Relaxed structures: P4/nmm PaAs2(001) on Cmcm YSi(001)

7 cells of PaAs2(001) on 5 of YSi(001), with [110] along [1-10]; the film is strained by +1.5% and −0.9% in the plane and +0.0% along its normal. The learned potential PET-MAD placed the film on the substrate, for up to three pairs of terminations. DFT then relaxed up to 6 Å on each side of the interface, with the rest of the substrate held and the rest of the film rigid, and the same atoms of each slab alone.

The interface (56 As, 28 Pa, 30 Si and 30 Y atoms), relaxed in r2SCAN+rVV10:
144
Lattice="-2.1381 5.2628 0 -19.243 -5.2628 0 0 0 40.32" pbc="T T F"
Si -17.108 -4.631 7.08
Y -17.106 -1.405 7.104
Y -12.829 -1.405 7.104
Y -8.553 -1.405 7.104
Si -14.97 0.631 7.08
Si -10.694 0.631 7.08
Si -6.418 0.632 7.08
Si -2.141 0.631 7.08
Y -6.415 3.858 7.104
Y -2.139 3.858 7.104
Y -19.242 -3.775 9.002
Y -14.966 -3.775 9.002
Si -19.242 -0.788 9.011
Si -14.966 -0.788 9.011
Si -10.69 -0.788 9.011
Si -6.414 -0.788 9.011
Y -12.828 1.488 9.002
Y -8.552 1.488 9.002
Y -4.275 1.488 9.002
Si -4.276 4.475 9.011
Y -17.105 -1.492 10.934
Y -12.829 -1.492 10.934
Y -8.553 -1.492 10.934
Y -6.415 3.77 10.934
Y -2.138 3.77 10.934
Si -17.105 -4.497 10.953
Si -14.967 0.765 10.953
Si -10.691 0.765 10.953
Si -6.415 0.765 10.953
Si -2.139 0.765 10.953
Si -19.256 -0.834 12.843
Si -10.696 -0.842 12.849
Y -19.261 -3.802 12.857
Y -14.964 -3.821 12.883
Si -14.962 -0.848 12.859
Si -6.409 -0.839 12.862
Y -12.841 1.437 12.873
Y -8.549 1.445 12.878
Y -4.29 1.457 12.874
Si -4.292 4.441 12.864
Si -17.132 -4.537 14.792
Y -12.801 -1.568 14.812
Y -8.584 -1.552 14.797
Y -17.123 -1.539 14.803
Si -14.969 0.678 14.832
Si -10.719 0.713 14.784
Si -2.172 0.767 14.773
Y -2.176 3.757 14.801
Si -6.395 0.693 14.86
Y -6.385 3.735 14.86
Y -14.976 -3.943 16.713
Y -19.261 -3.819 16.677
Si -14.945 -0.839 16.74
Si -6.456 -0.836 16.722
Si -19.308 -0.729 16.705
Y -8.567 1.373 16.67
Si -10.673 -0.743 16.757
Y -12.795 1.268 16.821
Si -4.26 4.614 16.814
Y -4.221 1.387 16.852
As -3.175 3.5 19.093
As -9.877 -2.394 19.163
As -13.527 -0.8 19.169
As -18.682 -3.122 19.313
As -4.653 -0.054 19.37
As -17.182 0.737 19.43
As -8.3 1.466 19.4
Pa -7.244 -1.175 19.886
Pa -19.759 -0.494 19.863
Pa -10.913 0.261 19.931
Pa -16.118 -1.909 20.046
Pa -2.057 0.948 19.989
Pa -14.586 1.807 20.11
Pa -5.716 2.547 20.169
As -16.913 -3.877 22.198
As -11.652 -1.557 22.207
As -18.012 -1.212 22.217
As -9.089 -0.485 22.201
As -15.343 -0.085 22.237
As -0.183 0.248 22.198
As -6.532 0.605 22.231
As -12.707 1.024 22.219
As -3.831 1.78 22.249
As -10.172 2.17 22.185
As -1.302 2.902 22.181
As -7.65 3.324 22.241
As -4.926 4.437 22.244
As -14.317 -2.683 22.251
Pa -18.711 -3.096 24.474
Pa -9.853 -2.344 24.474
Pa -13.518 -0.841 24.474
Pa -4.66 -0.089 24.474
Pa -17.184 0.663 24.474
Pa -8.326 1.415 24.474
Pa -3.133 3.67 24.474
As -16.115 -1.967 25.146
As -7.257 -1.215 25.146
As -19.78 -0.463 25.146
As -10.922 0.288 25.146
As -2.064 1.04 25.146
As -14.588 1.792 25.146
As -5.73 2.544 25.146
As -18.712 -3.091 27.409
As -9.854 -2.339 27.409
As -13.519 -0.835 27.409
As -4.661 -0.084 27.409
As -17.184 0.668 27.409
As -8.326 1.42 27.409
As -3.134 3.675 27.409
Pa -16.115 -1.964 28.081
Pa -7.257 -1.212 28.081
Pa -19.781 -0.46 28.081
Pa -10.923 0.292 28.081
Pa -2.065 1.043 28.081
Pa -14.588 1.795 28.081
Pa -5.73 2.547 28.081
As -16.888 -3.853 30.344
As -11.695 -1.598 30.344
As -15.361 -0.094 30.344
As -6.503 0.658 30.344
As -10.168 2.161 30.344
As -1.31 2.913 30.344
As -4.976 4.417 30.344
As -14.28 -2.729 30.353
As -17.946 -1.225 30.353
As -9.088 -0.473 30.353
As -0.23 0.278 30.353
As -12.753 1.03 30.353
As -3.895 1.782 30.353
As -7.561 3.286 30.353
Pa -18.715 -3.089 32.579
Pa -9.858 -2.337 32.579
Pa -13.523 -0.833 32.579
Pa -4.665 -0.081 32.579
Pa -17.188 0.67 32.579
Pa -8.33 1.422 32.579
Pa -3.138 3.678 32.579
As -16.122 -1.962 33.328
As -7.265 -1.21 33.328
As -19.788 -0.458 33.328
As -10.93 0.293 33.328
As -2.072 1.045 33.328
As -14.595 1.797 33.328
As -5.737 2.549 33.328

The strained slab of P4/nmm PaAs2(001) alone (56 As and 28 Pa atoms), relaxed in r2SCAN+rVV10:
84
Lattice="-2.1381 5.2628 0 -19.243 -5.2628 0 0 0 28" pbc="T T F"
As -13.559 -0.836 6.949
As -4.701 -0.084 6.949
As -17.224 0.668 6.95
As -8.366 1.42 6.95
As -3.174 3.675 6.95
As -18.751 -3.091 6.95
As -9.893 -2.339 6.95
Pa -16.155 -1.963 7.744
Pa -7.297 -1.211 7.744
Pa -19.82 -0.459 7.744
Pa -10.963 0.292 7.744
Pa -2.105 1.044 7.744
Pa -14.628 1.796 7.744
Pa -5.77 2.548 7.744
As -16.921 -3.838 9.934
As -11.729 -1.584 9.934
As -15.393 -0.079 9.934
As -6.536 0.672 9.934
As -10.201 2.176 9.934
As -1.343 2.929 9.934
As -5.008 4.431 9.934
As -14.32 -2.715 9.951
As -17.986 -1.211 9.951
As -9.127 -0.459 9.951
As -0.27 0.292 9.951
As -12.793 1.045 9.951
As -3.936 1.796 9.951
As -7.6 3.3 9.951
Pa -18.75 -3.09 12.197
Pa -9.892 -2.338 12.197
Pa -13.558 -0.834 12.197
Pa -4.7 -0.082 12.197
Pa -17.223 0.669 12.197
Pa -8.365 1.421 12.197
Pa -3.173 3.677 12.197
As -16.154 -1.961 12.87
As -7.296 -1.209 12.87
As -19.819 -0.457 12.87
As -10.962 0.295 12.87
As -2.104 1.046 12.87
As -14.627 1.798 12.87
As -5.769 2.55 12.87
As -18.751 -3.085 15.132
As -9.893 -2.333 15.132
As -13.558 -0.829 15.132
As -4.7 -0.077 15.132
As -17.224 0.674 15.132
As -8.366 1.426 15.132
As -3.173 3.682 15.132
Pa -16.154 -1.958 15.804
Pa -7.297 -1.206 15.804
Pa -19.82 -0.454 15.804
Pa -10.962 0.298 15.804
Pa -2.104 1.05 15.804
Pa -14.627 1.802 15.804
Pa -5.769 2.553 15.804
As -16.927 -3.847 18.067
As -14.32 -2.723 18.077
As -11.735 -1.591 18.067
As -17.985 -1.219 18.077
As -9.127 -0.467 18.077
As -15.4 -0.088 18.067
As -0.269 0.285 18.077
As -6.542 0.664 18.067
As -12.792 1.037 18.077
As -3.935 1.788 18.077
As -10.207 2.168 18.067
As -1.349 2.92 18.067
As -7.6 3.292 18.077
As -5.015 4.423 18.067
Pa -18.755 -3.082 20.303
Pa -9.897 -2.33 20.303
Pa -13.562 -0.827 20.303
Pa -4.704 -0.075 20.303
Pa -17.228 0.677 20.303
Pa -8.37 1.429 20.303
Pa -3.177 3.684 20.303
As -16.162 -1.956 21.051
As -7.304 -1.204 21.051
As -19.827 -0.452 21.051
As -10.969 0.3 21.051
As -2.111 1.052 21.051
As -14.635 1.803 21.051
As -5.777 2.555 21.051
